Relaxed structures from a DFT study of Rh(CH3C(O)CC(CH3)O)(CO)2 adsorbed on Al/Rh-terminated RhAl(110)

They can include metastable forms and reference structures, such as a clean host or a free molecule. Learned potentials proposed many of the starting structures, and made any amorphous part.

A slab (Al56C7H6O4Rh57), relaxed in rev-vdW-DF2 with the first 56 atoms held:
130
Lattice="14.6469 0 0 -4.8823 12.0831 0 0 0 25" pbc="T T F"
Al 3.662 0 6
Al 10.985 0 6
Rh 1.221 0.863 6
Rh 8.544 0.863 6
Al 6.103 1.726 6
Al 13.426 1.726 6
Rh 3.662 2.589 6
Rh 10.985 2.589 6
Al 1.221 3.452 6
Al 8.544 3.452 6
Rh -1.221 4.315 6
Rh 6.103 4.315 6
Al 3.662 5.178 6
Al 10.985 5.178 6
Rh 1.221 6.042 6
Rh 8.544 6.042 6
Al -1.221 6.905 6
Al 6.103 6.905 6
Rh 3.662 7.768 6
Rh 10.985 7.768 6
Al 1.221 8.631 6
Al 8.544 8.631 6
Rh -1.221 9.494 6
Rh 6.103 9.494 6
Al -3.662 10.357 6
Al 3.662 10.357 6
Rh 1.221 11.22 6
Rh 8.544 11.22 6
Al 0 0 8.114
Al 7.323 0 8.114
Rh 4.882 0.863 8.114
Rh 12.206 0.863 8.114
Al 2.441 1.726 8.114
Al 9.765 1.726 8.114
Rh 0 2.589 8.114
Rh 7.323 2.589 8.114
Al 4.882 3.452 8.114
Al 12.206 3.452 8.114
Rh 2.441 4.315 8.114
Rh 9.765 4.315 8.114
Al 0 5.178 8.114
Al 7.323 5.178 8.114
Rh -2.441 6.042 8.114
Rh 4.882 6.042 8.114
Al 2.441 6.905 8.114
Al 9.765 6.905 8.114
Rh 0 7.768 8.114
Rh 7.323 7.768 8.114
Al -2.441 8.631 8.114
Al 4.882 8.631 8.114
Rh 2.441 9.494 8.114
Rh 9.765 9.494 8.114
Al 0 10.357 8.114
Al 7.323 10.357 8.114
Rh -2.441 11.22 8.114
Rh 4.882 11.22 8.114
Al 3.666 0.001 10.235
Rh 1.23 0.857 10.173
Rh 8.541 0.864 10.179
Al 6.098 1.725 10.235
Al 13.432 1.721 10.221
Rh 3.663 2.588 10.181
Rh 10.962 2.61 10.194
Al 8.524 3.45 10.242
Al 1.219 3.459 10.236
Rh -1.225 4.338 10.194
Rh 6.099 4.314 10.184
Al 3.657 5.183 10.234
Rh 1.209 6.038 10.204
Rh 8.568 6.018 10.212
Al 6.105 6.903 10.227
Rh 10.991 7.746 10.198
Rh 3.662 7.769 10.182
Al 1.228 8.63 10.233
Al 8.552 8.622 10.235
Rh -1.214 9.497 10.172
Rh 6.097 9.5 10.175
Al -3.658 10.355 10.225
Al 3.663 10.357 10.237
Rh 1.224 11.222 10.182
Rh 8.541 11.224 10.169
Al 6.101 12.08 10.235
Al 10.981 5.186 10.268
Al -1.212 6.903 10.254
Rh 12.221 0.822 12.233
Rh 4.881 0.864 12.244
Rh 0.038 2.566 12.218
Rh 7.301 2.576 12.24
Rh 2.441 4.324 12.233
Rh 4.883 6.046 12.239
Rh 0.011 7.801 12.23
Rh 7.309 7.772 12.216
Rh 2.449 9.5 12.243
Rh 9.763 9.526 12.215
Rh -2.432 11.218 12.24
Rh 4.875 11.222 12.248
Al 12.275 3.371 12.256
Rh 12.191 6.071 12.338
Al 2.46 1.721 12.413
Al 9.765 1.704 12.376
Al 4.869 3.462 12.419
Rh 9.688 4.31 12.384
Al 7.295 5.205 12.404
Al 2.454 6.907 12.403
Al -2.441 8.649 12.352
Al 4.881 8.632 12.426
Al 7.315 10.346 12.404
Al 0.004 10.369 12.415
Al -4.864 12.077 12.404
Al 2.437 12.077 12.417
Al -0.004 5.186 12.686
Al 9.742 6.946 12.654
C 9.642 4.158 14.393
Rh 11.697 4.151 14.417
O -0.194 5.418 14.488
C -2.452 6.257 14.457
O 10.035 7.248 14.457
C -1.318 5.676 15.148
C 11.131 6.969 15.097
O 8.916 4.138 15.32
C 12.028 2.739 15.631
O 12.247 1.914 16.41
C 11.18 7.57 16.473
H 10.564 8.479 16.471
C -1.11 5.61 16.642
H -2.45 7.812 16.798
H -0.474 4.744 16.865
H -0.563 6.51 16.974
H -2.041 5.526 17.209
H 10.735 6.876 17.205

A slab (Al56C7H6O4Rh57), relaxed in rev-vdW-DF2 with the first 56 atoms held:
130
Lattice="14.6469 0 0 -4.8823 12.0831 0 0 0 25" pbc="T T F"
Al 3.662 0 6
Al 10.985 0 6
Rh 1.221 0.863 6
Rh 8.544 0.863 6
Al 6.103 1.726 6
Al 13.426 1.726 6
Rh 3.662 2.589 6
Rh 10.985 2.589 6
Al 1.221 3.452 6
Al 8.544 3.452 6
Rh -1.221 4.315 6
Rh 6.103 4.315 6
Al 3.662 5.178 6
Al 10.985 5.178 6
Rh 1.221 6.042 6
Rh 8.544 6.042 6
Al -1.221 6.905 6
Al 6.103 6.905 6
Rh 3.662 7.768 6
Rh 10.985 7.768 6
Al 1.221 8.631 6
Al 8.544 8.631 6
Rh -1.221 9.494 6
Rh 6.103 9.494 6
Al -3.662 10.357 6
Al 3.662 10.357 6
Rh 1.221 11.22 6
Rh 8.544 11.22 6
Al 0 0 8.114
Al 7.323 0 8.114
Rh 4.882 0.863 8.114
Rh 12.206 0.863 8.114
Al 2.441 1.726 8.114
Al 9.765 1.726 8.114
Rh 0 2.589 8.114
Rh 7.323 2.589 8.114
Al 4.882 3.452 8.114
Al 12.206 3.452 8.114
Rh 2.441 4.315 8.114
Rh 9.765 4.315 8.114
Al 0 5.178 8.114
Al 7.323 5.178 8.114
Rh -2.441 6.042 8.114
Rh 4.882 6.042 8.114
Al 2.441 6.905 8.114
Al 9.765 6.905 8.114
Rh 0 7.768 8.114
Rh 7.323 7.768 8.114
Al -2.441 8.631 8.114
Al 4.882 8.631 8.114
Rh 2.441 9.494 8.114
Rh 9.765 9.494 8.114
Al 0 10.357 8.114
Al 7.323 10.357 8.114
Rh -2.441 11.22 8.114
Rh 4.882 11.22 8.114
Rh 1.231 0.847 10.168
Rh 8.545 0.862 10.198
Al 6.096 1.718 10.229
Al 13.432 1.724 10.232
Rh 3.665 2.58 10.175
Rh 10.979 2.577 10.207
Al 1.227 3.451 10.225
Al 8.534 3.45 10.241
Rh -1.206 4.334 10.198
Rh 6.098 4.311 10.173
Al 3.666 5.179 10.223
Al 10.978 5.181 10.239
Rh 1.22 6.037 10.2
Rh 8.551 6.048 10.2
Al -1.2 6.912 10.237
Al 6.099 6.906 10.223
Rh 11.002 7.737 10.211
Rh 3.662 7.767 10.184
Al 1.227 8.63 10.232
Al 8.544 8.634 10.233
Rh -1.217 9.493 10.178
Rh 6.097 9.504 10.176
Al -3.662 10.347 10.23
Al 3.66 10.354 10.236
Rh 1.222 11.217 10.182
Rh 8.524 11.249 10.202
Al -1.218 12.076 10.233
Al 10.985 0.006 10.268
Rh 4.873 0.85 12.242
Rh 0.056 2.534 12.2
Rh 7.274 2.583 12.236
Rh 2.47 4.309 12.212
Rh 9.762 4.297 12.236
Rh 4.875 6.037 12.237
Rh 0.019 7.787 12.238
Rh 7.287 7.772 12.224
Rh 2.44 9.491 12.243
Rh 9.772 9.487 12.227
Rh -2.437 11.201 12.243
Rh 4.872 11.198 12.243
Al 12.287 3.489 12.267
Rh -2.436 6.037 12.299
Rh 12.262 0.831 12.39
Al 2.466 1.697 12.401
Al 9.68 1.703 12.448
Al 4.866 3.443 12.417
Al 7.282 5.179 12.356
Al 2.453 6.905 12.417
Al -2.443 8.633 12.395
Al 4.866 8.617 12.43
Al 7.336 10.328 12.394
Al -0.001 10.36 12.426
Al -4.849 12.047 12.415
Al 2.418 12.065 12.415
Al 9.666 6.965 12.537
Al 0.047 5.203 12.56
O 9.916 5.846 14.007
Rh 11.126 2.578 14.212
C 12.134 4.815 14.15
O -0.145 4.76 14.383
C 11.253 5.904 14.38
C 12.069 0.879 14.518
C -1.312 4.638 14.916
H 10.986 7.868 15.241
O 12.399 0.139 15.372
C 11.499 6.921 15.467
C 9.867 2.831 15.617
H -2.077 7.119 15.607
O 9.064 3.024 16.425
C -1.339 4.255 16.364
H 11.073 6.542 16.413
H -0.897 3.254 16.49
H 12.29 4.244 16.769
H -0.707 4.958 16.929

A slab (Al56C7H6O4Rh57), relaxed in rev-vdW-DF2 with the first 56 atoms held:
130
Lattice="14.6469 0 0 -4.8823 12.0831 0 0 0 25" pbc="T T F"
Al 3.662 0 6
Al 10.985 0 6
Rh 1.221 0.863 6
Rh 8.544 0.863 6
Al 6.103 1.726 6
Al 13.426 1.726 6
Rh 3.662 2.589 6
Rh 10.985 2.589 6
Al 1.221 3.452 6
Al 8.544 3.452 6
Rh -1.221 4.315 6
Rh 6.103 4.315 6
Al 3.662 5.178 6
Al 10.985 5.178 6
Rh 1.221 6.042 6
Rh 8.544 6.042 6
Al -1.221 6.905 6
Al 6.103 6.905 6
Rh 3.662 7.768 6
Rh 10.985 7.768 6
Al 1.221 8.631 6
Al 8.544 8.631 6
Rh -1.221 9.494 6
Rh 6.103 9.494 6
Al -3.662 10.357 6
Al 3.662 10.357 6
Rh 1.221 11.22 6
Rh 8.544 11.22 6
Al 0 0 8.114
Al 7.323 0 8.114
Rh 4.882 0.863 8.114
Rh 12.206 0.863 8.114
Al 2.441 1.726 8.114
Al 9.765 1.726 8.114
Rh 0 2.589 8.114
Rh 7.323 2.589 8.114
Al 4.882 3.452 8.114
Al 12.206 3.452 8.114
Rh 2.441 4.315 8.114
Rh 9.765 4.315 8.114
Al 0 5.178 8.114
Al 7.323 5.178 8.114
Rh -2.441 6.042 8.114
Rh 4.882 6.042 8.114
Al 2.441 6.905 8.114
Al 9.765 6.905 8.114
Rh 0 7.768 8.114
Rh 7.323 7.768 8.114
Al -2.441 8.631 8.114
Al 4.882 8.631 8.114
Rh 2.441 9.494 8.114
Rh 9.765 9.494 8.114
Al 0 10.357 8.114
Al 7.323 10.357 8.114
Rh -2.441 11.22 8.114
Rh 4.882 11.22 8.114
Rh 1.222 0.867 10.166
Rh 8.545 0.863 10.184
Al 6.105 1.722 10.233
Al 13.423 1.731 10.228
Rh 3.667 2.583 10.169
Rh 10.981 2.588 10.183
Al 8.539 3.45 10.235
Al 1.216 3.466 10.234
Rh -1.235 4.347 10.212
Rh 6.105 4.316 10.18
Al 3.664 5.179 10.225
Al 10.975 5.161 10.242
Rh 8.543 6.04 10.181
Rh 1.204 6.054 10.199
Al 6.105 6.904 10.238
Rh 10.997 7.739 10.194
Rh 3.668 7.769 10.173
Al 8.539 8.634 10.236
Rh -1.2 9.482 10.194
Rh 6.103 9.492 10.184
Al -3.664 10.364 10.221
Al 3.664 10.361 10.232
Rh 1.216 11.21 10.202
Rh 8.542 11.225 10.178
Al -1.212 12.076 10.236
Al 6.103 12.081 10.237
Al -1.215 6.899 10.267
Al 1.222 8.639 10.253
Rh 4.894 0.861 12.234
Rh 12.203 0.862 12.242
Rh 0 2.58 12.216
Rh 7.322 2.59 12.241
Rh 2.479 4.304 12.214
Rh 9.742 4.302 12.24
Rh 4.884 6.043 12.24
Rh 7.326 7.761 12.248
Rh 2.477 9.492 12.229
Rh 9.729 9.524 12.231
Rh 4.891 11.222 12.243
Rh -2.452 11.261 12.221
Rh 0.022 7.746 12.338
Al -2.498 8.722 12.255
Al 7.328 0.007 12.399
Al 14.635 0.017 12.407
Al 2.45 1.739 12.384
Al 9.765 1.717 12.423
Al 4.893 3.447 12.416
Al 12.22 3.418 12.401
Al 7.309 5.176 12.425
Rh 12.177 5.971 12.383
Al 2.461 6.9 12.353
Al 9.746 6.913 12.377
Al 4.896 8.625 12.421
Al 7.312 10.362 12.433
Al 0.037 5.147 12.649
Al 0.006 10.352 12.686
C 12.015 5.981 14.392
Rh -1.949 7.917 14.416
O 0.417 5.32 14.455
C 0.203 7.686 14.457
O 0.164 10.094 14.489
C 0.518 6.445 15.096
C 0.038 8.949 15.149
O 11.752 5.301 15.318
C -3.155 8.696 15.648
O 10.8 9.174 16.441
H 1.738 5.396 16.475
C 1.099 6.289 16.473
C 0.049 9.166 16.642
H 1.679 7.161 16.792
H -0.55 10.057 16.868
H 1.083 9.376 16.97
H 0.295 6.118 17.207
H -0.341 8.317 17.211
